Relaxed structures from a DFT study of the etch step (*Ge)2(*SiH)GeH + NF2(g) → (*Ge)2(*SiH)Ge• + NHF2(g) (NF2• taking H) on Si0.5Ge0.5(100)-(2×1), with one H on each dimer atom

They can include metastable forms, forms that only their symmetry keeps from distorting, and reference structures, such as a clean host or a free molecule. Many lattices were held, and may come from another functional. Learned potentials proposed many of the starting structures, and made any amorphous part.

A slab (2 F, 28 Ge, 24 H, 1 N and 28 Si atoms, net moment 1 μB), relaxed in r2SCAN+rVV10 with the first 32 atoms held:
83
Lattice="11.0667 0 0 0 11.0667 0 0 0 27.5" pbc="T T F"
H 3.598 0.842 6.015
H 9.121 0.841 6.005
H 4.704 1.916 6.021
H 10.257 1.954 6.036
H 0.807 3.582 6.037
H 6.372 3.599 6.017
H 1.93 4.685 6.029
H 7.483 4.721 6.046
H 9.133 6.326 6.044
H 3.584 6.371 6
H 4.724 7.489 6.036
H 10.237 7.505 6.044
H 0.831 9.102 6.049
H 6.342 9.119 6.042
H 1.928 10.234 6.017
H 7.467 10.225 6.018
Ge 2.767 0 6.959
Ge 8.3 0 6.959
Si 0 2.767 6.959
Ge 5.533 2.767 6.959
Ge 2.767 5.533 6.959
Si 8.3 5.533 6.959
Si 0 8.3 6.959
Si 5.533 8.3 6.959
Si 1.383 1.383 8.343
Ge 6.917 1.383 8.343
Si 4.15 4.15 8.343
Ge 9.683 4.15 8.343
Si 1.383 6.917 8.343
Si 6.917 6.917 8.343
Ge 4.15 9.683 8.343
Ge 9.683 9.683 8.343
Si 2.721 2.808 9.673
Si 0.053 5.511 9.705
Ge 5.533 5.534 9.725
Ge 2.753 8.281 9.746
Si 8.255 8.302 9.688
Si 5.549 11.047 9.718
Ge 11.065 0.047 9.765
Ge 8.334 2.741 9.792
Ge 4.112 1.384 10.989
Ge 9.664 6.9 10.989
Si 1.364 4.122 11.138
Si 6.935 4.165 11.067
Si 1.397 9.705 11.065
Si 9.72 1.401 11.238
Ge 4.16 6.919 11.229
Ge 6.906 9.667 11.175
Ge 5.532 2.776 12.369
Si 8.278 5.544 12.366
Ge 11.05 8.327 12.37
Si 2.766 11.057 12.37
Si 0.04 2.762 12.594
Ge 2.722 5.488 12.619
Si 5.536 8.307 12.65
Ge 8.343 11.061 12.643
Si 1.457 1.283 13.842
Si 6.987 6.841 13.849
Si 4.082 9.774 13.846
Ge 6.827 1.437 13.939
Ge 9.63 4.237 13.868
Ge 1.28 6.981 13.935
Si 9.781 9.611 13.924
Ge 4.221 4.077 13.955
Si 4.998 0.448 15.121
Si 6.058 5.086 15.118
Ge 8.793 7.787 15.131
Ge 2.266 8.868 15.132
Si 0.511 10.584 15.085
Ge 3.265 2.173 15.162
Ge 7.761 3.331 15.164
Si 10.519 6.054 15.152
H 5.354 0.033 16.509
H 5.717 5.496 16.512
H 0.17 10.975 16.483
H 2.854 2.514 16.611
H 8.148 2.991 16.616
H 10.859 5.671 16.552
H 8.362 8.159 16.567
H 2.668 8.527 16.586
F 11.062 2.762 16.686
N 10.496 2.379 17.867
F 10.62 3.485 18.639

A slab (2 F, 28 Ge, 24 H, 1 N and 28 Si atoms, net moment 1 μB), relaxed in r2SCAN+rVV10 with the first 32 atoms held:
83
Lattice="11.0667 0 0 0 11.0667 0 0 0 27.5" pbc="T T F"
H 3.598 0.842 6.015
H 9.121 0.841 6.005
H 4.704 1.916 6.021
H 10.257 1.954 6.036
H 0.807 3.582 6.037
H 6.372 3.599 6.017
H 1.93 4.685 6.029
H 7.483 4.721 6.046
H 9.133 6.326 6.044
H 3.584 6.371 6
H 4.724 7.489 6.036
H 10.237 7.505 6.044
H 0.831 9.102 6.049
H 6.342 9.119 6.042
H 1.928 10.234 6.017
H 7.467 10.225 6.018
Ge 2.767 0 6.959
Ge 8.3 0 6.959
Si 0 2.767 6.959
Ge 5.533 2.767 6.959
Ge 2.767 5.533 6.959
Si 8.3 5.533 6.959
Si 0 8.3 6.959
Si 5.533 8.3 6.959
Si 1.383 1.383 8.343
Ge 6.917 1.383 8.343
Si 4.15 4.15 8.343
Ge 9.683 4.15 8.343
Si 1.383 6.917 8.343
Si 6.917 6.917 8.343
Ge 4.15 9.683 8.343
Ge 9.683 9.683 8.343
Si 2.721 2.808 9.673
Si 0.054 5.511 9.705
Ge 5.532 5.534 9.726
Ge 2.753 8.281 9.746
Si 8.255 8.302 9.688
Si 5.549 11.047 9.718
Ge 11.065 0.047 9.764
Ge 8.334 2.741 9.792
Ge 4.112 1.384 10.989
Ge 9.664 6.9 10.988
Si 1.365 4.123 11.138
Si 6.935 4.165 11.067
Si 1.397 9.706 11.065
Si 9.72 1.401 11.238
Ge 4.16 6.92 11.23
Ge 6.906 9.667 11.176
Ge 5.533 2.775 12.37
Si 8.277 5.544 12.365
Ge 11.051 8.327 12.369
Si 2.766 11.057 12.369
Si 0.04 2.762 12.593
Ge 2.725 5.488 12.62
Ge 8.344 11.061 12.642
Si 5.537 8.306 12.651
Si 1.458 1.284 13.841
Si 6.987 6.839 13.85
Si 4.082 9.773 13.845
Ge 6.827 1.436 13.94
Ge 9.63 4.237 13.865
Ge 1.281 6.981 13.934
Si 9.781 9.611 13.923
Ge 4.223 4.076 13.958
Si 4.999 0.447 15.121
Si 6.062 5.083 15.121
Si 10.519 6.054 15.149
Ge 8.795 7.786 15.13
Ge 2.265 8.869 15.131
Si 0.51 10.585 15.083
Ge 3.266 2.172 15.162
Ge 7.767 3.328 15.167
H 5.353 0.03 16.509
H 5.72 5.494 16.514
H 10.859 5.673 16.548
H 0.169 10.976 16.482
H 2.857 2.511 16.613
F 0.018 2.783 16.642
H 8.161 2.988 16.617
H 8.364 8.158 16.566
H 2.667 8.528 16.585
N 10.784 2.415 17.921
F 10.823 3.588 18.596

A slab (2 F, 28 Ge, 24 H, 1 N and 28 Si atoms, net moment 1 μB), relaxed in r2SCAN+rVV10 with the first 32 atoms held:
83
Lattice="11.0667 0 0 0 11.0667 0 0 0 27.5" pbc="T T F"
H 3.598 0.842 6.015
H 9.121 0.841 6.005
H 4.704 1.916 6.021
H 10.257 1.954 6.036
H 0.807 3.582 6.037
H 6.372 3.599 6.017
H 1.93 4.685 6.029
H 7.483 4.721 6.046
H 9.133 6.326 6.044
H 3.584 6.371 6
H 4.724 7.489 6.036
H 10.237 7.505 6.044
H 0.831 9.102 6.049
H 6.342 9.119 6.042
H 1.928 10.234 6.017
H 7.467 10.225 6.018
Ge 2.767 0 6.959
Ge 8.3 0 6.959
Si 0 2.767 6.959
Ge 5.533 2.767 6.959
Ge 2.767 5.533 6.959
Si 8.3 5.533 6.959
Si 0 8.3 6.959
Si 5.533 8.3 6.959
Si 1.383 1.383 8.343
Ge 6.917 1.383 8.343
Si 4.15 4.15 8.343
Ge 9.683 4.15 8.343
Si 1.383 6.917 8.343
Si 6.917 6.917 8.343
Ge 4.15 9.683 8.343
Ge 9.683 9.683 8.343
Si 2.722 2.81 9.673
Si 0.052 5.512 9.705
Ge 5.531 5.536 9.727
Ge 2.752 8.282 9.745
Si 8.255 8.301 9.688
Si 5.549 11.048 9.718
Ge 11.064 0.047 9.763
Ge 8.334 2.741 9.793
Ge 4.11 1.381 10.99
Ge 9.665 6.9 10.992
Si 1.364 4.124 11.136
Si 6.936 4.167 11.068
Si 1.395 9.706 11.064
Si 9.719 1.402 11.238
Ge 4.157 6.922 11.23
Ge 6.903 9.665 11.172
Ge 5.525 2.793 12.374
Si 8.268 5.55 12.369
Ge 11.05 8.329 12.37
Si 2.76 11.058 12.37
Si 0.042 2.761 12.591
Ge 2.716 5.492 12.619
Si 5.532 8.312 12.649
Ge 8.346 11.055 12.638
Si 1.453 1.284 13.844
Si 4.073 9.773 13.845
Ge 6.822 1.422 13.933
Ge 9.639 4.238 13.862
Si 6.982 6.852 13.851
Ge 1.277 6.984 13.937
Si 9.781 9.611 13.925
Ge 4.204 4.08 13.965
Si 4.986 0.448 15.118
Ge 7.747 3.337 15.139
Si 6.041 5.102 15.115
Ge 8.793 7.788 15.134
Ge 2.259 8.87 15.136
Si 0.505 10.589 15.091
Ge 3.254 2.173 15.17
Si 10.518 6.055 15.153
H 5.356 0.033 16.502
H 5.711 5.507 16.512
H 10.859 5.666 16.549
H 0.162 10.98 16.488
H 2.844 2.513 16.617
F 0.02 2.755 16.599
H 8.361 8.163 16.569
H 2.666 8.528 16.587
H 9.247 2.583 16.975
N 10.101 2.422 17.559
F 10.051 3.565 18.364

A slab (2 F, 28 Ge, 24 H, 1 N and 28 Si atoms, net moment 1 μB), relaxed in r2SCAN+rVV10 with the first 32 atoms held:
83
Lattice="11.0667 0 0 0 11.0667 0 0 0 27.5" pbc="T T F"
H 3.598 0.842 6.015
H 9.121 0.841 6.005
H 4.704 1.916 6.021
H 10.257 1.954 6.036
H 0.807 3.582 6.037
H 6.372 3.599 6.017
H 1.93 4.685 6.029
H 7.483 4.721 6.046
H 9.133 6.326 6.044
H 3.584 6.371 6
H 4.724 7.489 6.036
H 10.237 7.505 6.044
H 0.831 9.102 6.049
H 6.342 9.119 6.042
H 1.928 10.234 6.017
H 7.467 10.225 6.018
Ge 2.767 0 6.959
Ge 8.3 0 6.959
Si 0 2.767 6.959
Ge 5.533 2.767 6.959
Ge 2.767 5.533 6.959
Si 8.3 5.533 6.959
Si 0 8.3 6.959
Si 5.533 8.3 6.959
Si 1.383 1.383 8.343
Ge 6.917 1.383 8.343
Si 4.15 4.15 8.343
Ge 9.683 4.15 8.343
Si 1.383 6.917 8.343
Si 6.917 6.917 8.343
Ge 4.15 9.683 8.343
Ge 9.683 9.683 8.343
Si 2.723 2.808 9.673
Si 0.054 5.512 9.705
Ge 5.533 5.534 9.726
Ge 2.753 8.28 9.746
Si 8.255 8.303 9.689
Si 5.55 11.047 9.719
Ge 11.064 0.046 9.764
Ge 8.333 2.74 9.792
Ge 4.116 1.385 10.989
Ge 9.666 6.902 10.989
Si 1.367 4.124 11.136
Si 6.934 4.165 11.067
Si 1.396 9.704 11.065
Si 9.715 1.397 11.239
Ge 4.162 6.921 11.23
Ge 6.908 9.668 11.178
Ge 5.533 2.777 12.374
Si 8.277 5.546 12.361
Ge 11.05 8.328 12.374
Si 2.768 11.056 12.364
Si 0.039 2.76 12.583
Ge 2.727 5.49 12.62
Si 5.539 8.307 12.653
Ge 8.342 11.059 12.654
Si 1.456 1.285 13.828
Si 4.082 9.777 13.845
Ge 6.824 1.439 13.948
Ge 9.633 4.237 13.853
Si 6.991 6.839 13.851
Ge 1.285 6.983 13.936
Si 9.783 9.609 13.934
Ge 4.223 4.079 13.96
Si 4.986 0.455 15.124
Si 6.065 5.084 15.122
Si 10.528 6.042 15.146
Ge 8.803 7.774 15.136
Ge 2.267 8.875 15.133
Si 0.513 10.594 15.086
Ge 3.251 2.18 15.16
Ge 7.774 3.333 15.164
H 5.324 0.035 16.515
H 5.726 5.495 16.516
H 10.867 5.638 16.542
H 0.182 11.007 16.48
H 2.816 2.519 16.604
H 8.186 3.008 16.613
H 8.37 8.127 16.576
H 2.671 8.534 16.586
F 8.267 11.033 16.67
N 7.896 0.426 17.899
F 9.067 0.851 18.432
